Relaxed surfaces of Zr5O2 (C2/c)

Miller indices refer to the conventional cell with roughly a = 14.3 Å, b = 5.7 Å, c = 6.1 Å, beta = 105.0°. A slab's termination, or an adsorbate's site, needn't be the most stable one. Unless it was free, the lattice is the bulk crystal's, which may come from another functional.

A (100) slab (8 O and 20 Zr atoms), relaxed in r2SCAN:
28
Lattice="5.6606 0 0 0 6.1323 0 0 0 27.4127" pbc="T T F"
Zr 0.382 2.33 7.703
Zr 5.279 5.396 7.703
O 4.291 1.18 8.137
O 1.37 4.246 8.137
Zr 2.384 0.167 8.724
Zr 3.277 3.233 8.724
Zr 5.152 0.974 10.288
Zr 0.508 4.041 10.288
Zr 2.383 1.865 11.638
Zr 3.278 4.931 11.638
O 4.262 0.724 12.341
O 1.399 3.79 12.341
Zr 5.21 2.682 13.034
Zr 0.45 5.748 13.034
Zr 3.28 0.502 14.379
Zr 2.38 3.568 14.379
O 4.229 2.459 15.072
O 1.431 5.526 15.072
Zr 0.448 1.319 15.774
Zr 5.213 4.385 15.774
Zr 3.339 2.209 17.124
Zr 2.322 5.275 17.124
Zr 0.446 3.017 18.688
Zr 5.214 6.083 18.688
O 4.2 2.004 19.275
O 1.46 5.07 19.275
Zr 2.449 0.854 19.71
Zr 3.212 3.92 19.71

A (100) slab with F added as an adsorbate (1 F, 16 O and 40 Zr atoms), relaxed in r2SCAN with the first 28 atoms held:
57
Lattice="5.6606 6.1323 0 -5.6606 6.1323 0 0 0 27.4127" pbc="T T F"
Zr 0.382 2.33 6.453
Zr -0.382 5.396 6.453
Zr 0.382 8.462 6.453
Zr -0.382 11.528 6.453
O 1.37 4.246 6.887
O -1.37 7.312 6.887
O 4.291 7.312 6.887
O 1.37 10.378 6.887
Zr -2.384 3.233 7.474
Zr -3.277 6.299 7.474
Zr 2.384 6.299 7.474
Zr -2.384 9.365 7.474
Zr -0.508 0.974 9.038
Zr 0.508 4.041 9.038
Zr -0.508 7.107 9.038
Zr 0.508 10.173 9.038
Zr -2.383 4.931 10.388
Zr 3.278 4.931 10.388
Zr -3.278 7.997 10.388
Zr 2.383 7.997 10.388
O 1.399 3.79 11.091
O -1.399 6.857 11.091
O 4.262 6.857 11.091
O 1.399 9.923 11.091
Zr -0.45 2.682 11.784
Zr -5.21 5.748 11.784
Zr 0.45 5.748 11.784
Zr -0.45 8.814 11.784
Zr -3.274 3.561 13.126
Zr 2.377 3.57 13.129
Zr -2.381 6.633 13.127
Zr 3.283 6.629 13.129
O -1.427 2.454 13.821
O -4.222 5.522 13.832
O 1.431 5.531 13.825
O -1.439 8.597 13.819
Zr 0.447 1.309 14.516
Zr -0.438 4.376 14.536
Zr 0.44 7.457 14.5
Zr -0.443 10.519 14.52
Zr -3.312 5.25 15.874
Zr 2.315 5.302 15.887
Zr -2.327 8.344 15.876
Zr 3.34 8.349 15.885
Zr 0.46 9.173 17.349
Zr 0.438 3.066 17.434
Zr -0.394 6.128 17.446
Zr 5.235 6.106 17.422
O -1.413 1.998 17.919
O -4.169 5.074 18.025
O 1.48 5.093 18.05
O -1.441 8.151 18.019
Zr 3.242 3.935 18.443
Zr -3.188 6.974 18.455
Zr -2.481 3.838 18.564
Zr 2.48 6.994 18.614
F 2.872 8.495 20.114
